Relaxed structures from a DFT study of the Si vacancy on Si-terminated C40 TaSi2(10-10)

They can include metastable forms and reference structures, such as a clean host or a free molecule. Learned potentials proposed many of the starting structures, and made any amorphous part.

A slab (Si59Ta24), relaxed in r2SCAN with the first 36 atoms held:
83
Lattice="9.5532 -6.5569 0 9.5532 6.5569 0 0 0 24" pbc="T T F"
Si 2.388 1.093 6.5
Si 7.165 1.093 6.5
Si 11.941 1.093 6.5
Si 16.718 1.093 6.5
Si 6.03 -3.278 7.155
Si 10.806 -3.278 7.155
Si 3.523 -1.093 7.155
Si 8.3 -1.093 7.155
Si 13.076 -1.093 7.155
Si 6.03 3.279 7.155
Si 10.807 3.279 7.155
Si 8.3 5.464 7.155
Ta 9.553 -5.464 7.811
Ta 4.777 1.093 7.811
Ta 9.553 1.093 7.811
Ta 14.33 1.093 7.811
Si 8.3 -3.278 8.466
Si 13.076 -3.278 8.466
Si 6.03 -1.093 8.466
Si 10.806 -1.093 8.466
Si 15.583 -1.093 8.466
Si 8.3 3.279 8.466
Si 13.077 3.279 8.466
Si 10.806 5.464 8.466
Si 2.388 1.093 9.121
Si 7.165 1.093 9.121
Si 11.941 1.093 9.121
Si 16.718 1.093 9.121
Ta 5.971 -3.278 9.879
Ta 10.747 -3.278 9.879
Ta 3.583 -1.093 9.879
Ta 8.359 -1.093 9.879
Ta 13.136 -1.093 9.879
Ta 5.971 3.279 9.879
Ta 10.747 3.279 9.879
Ta 8.359 5.464 9.879
Si 9.551 -5.463 10.616
Si 4.777 1.096 10.553
Si 9.556 1.095 10.554
Si 14.34 1.092 10.556
Si 8.409 -3.276 11.308
Si 13.19 -3.268 11.317
Si 5.91 -1.11 11.303
Si 10.705 -1.113 11.312
Si 15.479 -1.11 11.316
Si 8.411 3.288 11.312
Si 13.191 3.284 11.311
Si 10.7 5.45 11.325
Ta 2.382 1.099 11.924
Ta 7.146 1.1 11.952
Ta 11.93 1.097 11.957
Ta 16.71 1.087 11.982
Si 3.64 -1.083 12.599
Si 8.422 -1.067 12.567
Si 13.2 -1.087 12.604
Si 8.452 5.482 12.614
Si 5.91 -3.297 12.733
Si 5.91 3.277 12.748
Si 10.691 3.259 12.75
Si 10.68 -3.313 12.76
Si 4.744 1.099 13.134
Si 9.537 1.09 13.126
Si 14.317 1.095 13.127
Si 9.54 -5.453 13.29
Ta 13.079 -3.298 14.009
Ta 8.298 -3.213 13.977
Ta 10.77 -1.054 13.979
Ta 6.022 -1.048 13.96
Ta 15.561 -1.018 13.986
Ta 8.311 3.233 13.984
Ta 13.12 3.252 14.005
Ta 10.806 5.495 14.006
Si 7.061 1.14 14.733
Si 11.897 1.122 14.739
Si 2.235 1.155 14.684
Si 16.861 1.102 14.82
Si 8.444 5.49 15.198
Si 3.642 -1.027 15.276
Si 8.406 -1.002 15.308
Si 13.191 -1.036 15.295
Si 4.733 1.119 15.608
Si 9.536 1.134 15.603
Si 14.387 1.087 15.567

A slab (Si59Ta24), relaxed in r2SCAN with the first 36 atoms held:
83
Lattice="9.5532 -6.5569 0 9.5532 6.5569 0 0 0 24" pbc="T T F"
Si 2.388 1.093 6.5
Si 7.165 1.093 6.5
Si 11.941 1.093 6.5
Si 16.718 1.093 6.5
Si 6.03 -3.278 7.155
Si 10.806 -3.278 7.155
Si 3.523 -1.093 7.155
Si 8.3 -1.093 7.155
Si 13.076 -1.093 7.155
Si 6.03 3.279 7.155
Si 10.807 3.279 7.155
Si 8.3 5.464 7.155
Ta 9.553 -5.464 7.811
Ta 4.777 1.093 7.811
Ta 9.553 1.093 7.811
Ta 14.33 1.093 7.811
Si 8.3 -3.278 8.466
Si 13.076 -3.278 8.466
Si 6.03 -1.093 8.466
Si 10.806 -1.093 8.466
Si 15.583 -1.093 8.466
Si 8.3 3.279 8.466
Si 13.077 3.279 8.466
Si 10.806 5.464 8.466
Si 2.388 1.093 9.121
Si 7.165 1.093 9.121
Si 11.941 1.093 9.121
Si 16.718 1.093 9.121
Ta 5.971 -3.278 9.879
Ta 10.747 -3.278 9.879
Ta 3.583 -1.093 9.879
Ta 8.359 -1.093 9.879
Ta 13.136 -1.093 9.879
Ta 5.971 3.279 9.879
Ta 10.747 3.279 9.879
Ta 8.359 5.464 9.879
Si 4.788 1.09 10.546
Si 9.547 -5.462 10.555
Si 9.555 1.094 10.557
Si 14.332 1.096 10.554
Si 8.422 -3.271 11.322
Si 13.208 -3.264 11.3
Si 5.909 -1.117 11.324
Si 10.692 -1.119 11.323
Si 15.479 -1.106 11.308
Si 8.418 3.284 11.314
Si 13.195 3.294 11.325
Si 10.693 5.433 11.321
Ta 2.378 1.101 11.864
Ta 7.145 1.095 11.942
Ta 16.713 1.099 11.947
Ta 11.922 1.104 11.956
Si 3.586 -1.065 12.634
Si 8.41 -1.092 12.603
Si 13.181 -1.08 12.585
Si 8.431 5.481 12.604
Si 5.913 3.26 12.721
Si 5.932 -3.29 12.751
Si 10.742 -3.306 12.776
Si 10.701 3.287 12.782
Si 9.611 -5.461 13.124
Si 4.684 1.108 13.118
Si 9.523 1.099 13.122
Si 14.321 1.09 13.117
Ta 8.368 -3.318 14.016
Ta 13.155 -3.227 13.988
Ta 15.508 -1.063 13.969
Ta 5.981 -1.031 13.99
Ta 10.776 -1.036 13.987
Ta 13.132 3.231 14.004
Ta 8.315 3.254 13.996
Ta 10.74 5.528 14.034
Si 11.868 1.141 14.74
Si 7.014 1.163 14.74
Si 16.727 1.094 14.76
Si 3.591 -1.055 15.238
Si 8.378 -1.025 15.276
Si 13.165 -1.015 15.327
Si 8.341 5.493 15.268
Si 9.643 -5.549 15.507
Si 4.631 1.101 15.52
Si 9.508 1.119 15.596
Si 14.342 1.109 15.585

A slab (Si59Ta24), relaxed in r2SCAN with the first 36 atoms held:
83
Lattice="9.5532 -6.5569 0 9.5532 6.5569 0 0 0 24" pbc="T T F"
Si 2.388 1.093 6.5
Si 7.165 1.093 6.5
Si 11.941 1.093 6.5
Si 16.718 1.093 6.5
Si 6.03 -3.278 7.155
Si 10.806 -3.278 7.155
Si 3.523 -1.093 7.155
Si 8.3 -1.093 7.155
Si 13.076 -1.093 7.155
Si 6.03 3.279 7.155
Si 10.807 3.279 7.155
Si 8.3 5.464 7.155
Ta 9.553 -5.464 7.811
Ta 4.777 1.093 7.811
Ta 9.553 1.093 7.811
Ta 14.33 1.093 7.811
Si 8.3 -3.278 8.466
Si 13.076 -3.278 8.466
Si 6.03 -1.093 8.466
Si 10.806 -1.093 8.466
Si 15.583 -1.093 8.466
Si 8.3 3.279 8.466
Si 13.077 3.279 8.466
Si 10.806 5.464 8.466
Si 2.388 1.093 9.121
Si 7.165 1.093 9.121
Si 11.941 1.093 9.121
Si 16.718 1.093 9.121
Ta 5.971 -3.278 9.879
Ta 10.747 -3.278 9.879
Ta 3.583 -1.093 9.879
Ta 8.359 -1.093 9.879
Ta 13.136 -1.093 9.879
Ta 5.971 3.279 9.879
Ta 10.747 3.279 9.879
Ta 8.359 5.464 9.879
Si 9.561 -5.463 10.552
Si 4.774 1.093 10.598
Si 9.559 1.091 10.557
Si 14.325 1.095 10.568
Si 8.418 -3.267 11.319
Si 13.175 -3.271 11.308
Si 5.93 -1.107 11.322
Si 10.704 -1.109 11.313
Si 15.457 -1.093 11.303
Si 8.417 3.287 11.308
Si 13.187 3.284 11.315
Si 10.705 5.449 11.313
Ta 7.157 1.105 11.943
Ta 16.714 1.095 11.947
Ta 2.387 1.091 11.975
Ta 11.933 1.093 11.977
Si 3.675 -1.08 12.603
Si 8.425 -1.068 12.604
Si 5.878 3.266 12.607
Si 8.418 5.466 12.604
Si 5.917 -3.307 12.746
Si 10.688 -3.28 12.718
Si 13.184 -1.068 12.709
Si 10.705 3.275 12.74
Si 9.544 -5.455 13.132
Si 9.538 1.127 13.126
Si 14.324 1.072 13.179
Si 4.78 1.09 13.296
Ta 8.356 -3.285 14.004
Ta 13.095 -3.287 13.956
Ta 6.031 -1.085 13.996
Ta 15.602 -1.088 14.004
Ta 10.723 -1.016 13.959
Ta 13.09 3.248 13.985
Ta 8.274 3.275 14.025
Ta 10.8 5.528 13.975
Si 7.05 1.099 14.723
Si 16.627 1.182 14.728
Si 2.506 1.086 14.827
Si 11.941 1.092 14.778
Si 3.682 -1.046 15.184
Si 5.766 3.142 15.179
Si 8.42 -1.057 15.335
Si 8.473 5.612 15.255
Si 9.616 -5.391 15.581
Si 14.331 0.921 15.581
Si 9.524 1.089 15.588

A slab (Si59Ta24), relaxed in r2SCAN with the first 36 atoms held:
83
Lattice="9.5532 -6.5569 0 9.5532 6.5569 0 0 0 24" pbc="T T F"
Si 2.388 1.093 6.5
Si 7.165 1.093 6.5
Si 11.941 1.093 6.5
Si 16.718 1.093 6.5
Si 6.03 -3.278 7.155
Si 10.806 -3.278 7.155
Si 3.523 -1.093 7.155
Si 8.3 -1.093 7.155
Si 13.076 -1.093 7.155
Si 6.03 3.279 7.155
Si 10.807 3.279 7.155
Si 8.3 5.464 7.155
Ta 9.553 -5.464 7.811
Ta 4.777 1.093 7.811
Ta 9.553 1.093 7.811
Ta 14.33 1.093 7.811
Si 8.3 -3.278 8.466
Si 13.076 -3.278 8.466
Si 6.03 -1.093 8.466
Si 10.806 -1.093 8.466
Si 15.583 -1.093 8.466
Si 8.3 3.279 8.466
Si 13.077 3.279 8.466
Si 10.806 5.464 8.466
Si 2.388 1.093 9.121
Si 7.165 1.093 9.121
Si 11.941 1.093 9.121
Si 16.718 1.093 9.121
Ta 5.971 -3.278 9.879
Ta 10.747 -3.278 9.879
Ta 3.583 -1.093 9.879
Ta 8.359 -1.093 9.879
Ta 13.136 -1.093 9.879
Ta 5.971 3.279 9.879
Ta 10.747 3.279 9.879
Ta 8.359 5.464 9.879
Si 4.778 1.098 10.548
Si 9.557 -5.462 10.557
Si 9.561 1.093 10.562
Si 14.329 1.089 10.568
Si 8.41 -3.269 11.312
Si 13.193 -3.255 11.317
Si 5.926 -1.111 11.313
Si 10.714 -1.113 11.314
Si 15.455 -1.114 11.318
Si 8.413 3.289 11.312
Si 13.184 3.282 11.312
Si 10.702 5.447 11.312
Ta 7.154 1.099 11.947
Ta 2.38 1.109 11.97
Ta 11.938 1.086 11.979
Ta 16.706 1.09 11.95
Si 3.65 -1.085 12.597
Si 8.432 -1.073 12.592
Si 8.429 5.479 12.591
Si 10.68 -3.28 12.722
Si 13.193 -1.103 12.745
Si 5.92 3.278 12.746
Si 10.698 3.266 12.739
Si 5.914 -3.29 12.753
Si 9.529 -5.454 13.145
Si 4.772 1.089 13.112
Si 9.54 1.11 13.14
Si 14.314 1.086 13.179
Ta 13.098 -3.377 13.962
Ta 8.334 -3.274 13.997
Ta 6.012 -1.03 13.992
Ta 10.728 -1.038 13.968
Ta 15.614 -1.026 13.978
Ta 8.334 3.283 14.004
Ta 13.095 3.272 14.004
Ta 10.788 5.513 13.98
Si 7.143 1.14 14.713
Si 16.613 1.199 14.726
Si 2.309 1.123 14.759
Si 11.982 1.068 14.755
Si 3.634 -1.037 15.298
Si 8.403 -1.034 15.316
Si 8.417 5.55 15.291
Si 9.524 -5.433 15.639
Si 14.338 0.868 15.58
Si 4.769 1.12 15.574
Si 9.582 1.074 15.607

A slab (Si59Ta24), relaxed in r2SCAN with the first 36 atoms held:
83
Lattice="9.5532 -6.5569 0 9.5532 6.5569 0 0 0 24" pbc="T T F"
Si 2.388 1.093 6.5
Si 7.165 1.093 6.5
Si 11.941 1.093 6.5
Si 16.718 1.093 6.5
Si 6.03 -3.278 7.155
Si 10.806 -3.278 7.155
Si 3.523 -1.093 7.155
Si 8.3 -1.093 7.155
Si 13.076 -1.093 7.155
Si 6.03 3.279 7.155
Si 10.807 3.279 7.155
Si 8.3 5.464 7.155
Ta 9.553 -5.464 7.811
Ta 4.777 1.093 7.811
Ta 9.553 1.093 7.811
Ta 14.33 1.093 7.811
Si 8.3 -3.278 8.466
Si 13.076 -3.278 8.466
Si 6.03 -1.093 8.466
Si 10.806 -1.093 8.466
Si 15.583 -1.093 8.466
Si 8.3 3.279 8.466
Si 13.077 3.279 8.466
Si 10.806 5.464 8.466
Si 2.388 1.093 9.121
Si 7.165 1.093 9.121
Si 11.941 1.093 9.121
Si 16.718 1.093 9.121
Ta 5.971 -3.278 9.879
Ta 10.747 -3.278 9.879
Ta 3.583 -1.093 9.879
Ta 8.359 -1.093 9.879
Ta 13.136 -1.093 9.879
Ta 5.971 3.279 9.879
Ta 10.747 3.279 9.879
Ta 8.359 5.464 9.879
Si 4.769 1.105 10.547
Si 9.549 -5.464 10.609
Si 9.566 1.091 10.55
Si 14.34 1.086 10.61
Si 8.419 -3.282 11.301
Si 13.19 -3.267 11.32
Si 5.917 -1.082 11.281
Si 10.706 -1.111 11.315
Si 15.483 -1.111 11.33
Si 8.419 3.28 11.31
Si 13.173 3.271 11.305
Si 10.687 5.451 11.329
Ta 2.381 1.101 11.91
Ta 7.158 1.098 11.958
Ta 11.944 1.08 11.972
Ta 16.713 1.088 11.97
Si 5.884 -3.282 12.563
Si 3.637 -1.069 12.584
Si 8.414 -1.083 12.582
Si 13.228 -1.084 12.615
Si 8.448 5.479 12.629
Si 5.91 3.256 12.746
Si 10.694 3.253 12.747
Si 10.684 -3.314 12.763
Si 4.743 1.083 13.121
Si 9.558 1.079 13.116
Si 9.524 -5.439 13.307
Si 14.35 1.083 13.312
Ta 13.078 -3.323 13.995
Ta 8.238 -3.228 13.983
Ta 6 -1.103 13.969
Ta 15.589 -1.083 14
Ta 10.787 -1.039 13.977
Ta 8.316 3.194 13.978
Ta 13.137 3.328 14.033
Ta 10.786 5.513 14.001
Si 2.194 1.175 14.675
Si 16.841 1.038 14.771
Si 7.065 1.105 14.756
Si 12.051 1.093 14.816
Si 5.849 -3.563 15.07
Si 13.235 -1.035 15.183
Si 8.479 5.417 15.209
Si 8.447 -0.981 15.295
Si 3.564 -0.933 15.281
Si 9.602 1.14 15.562
Si 4.73 1.15 15.59
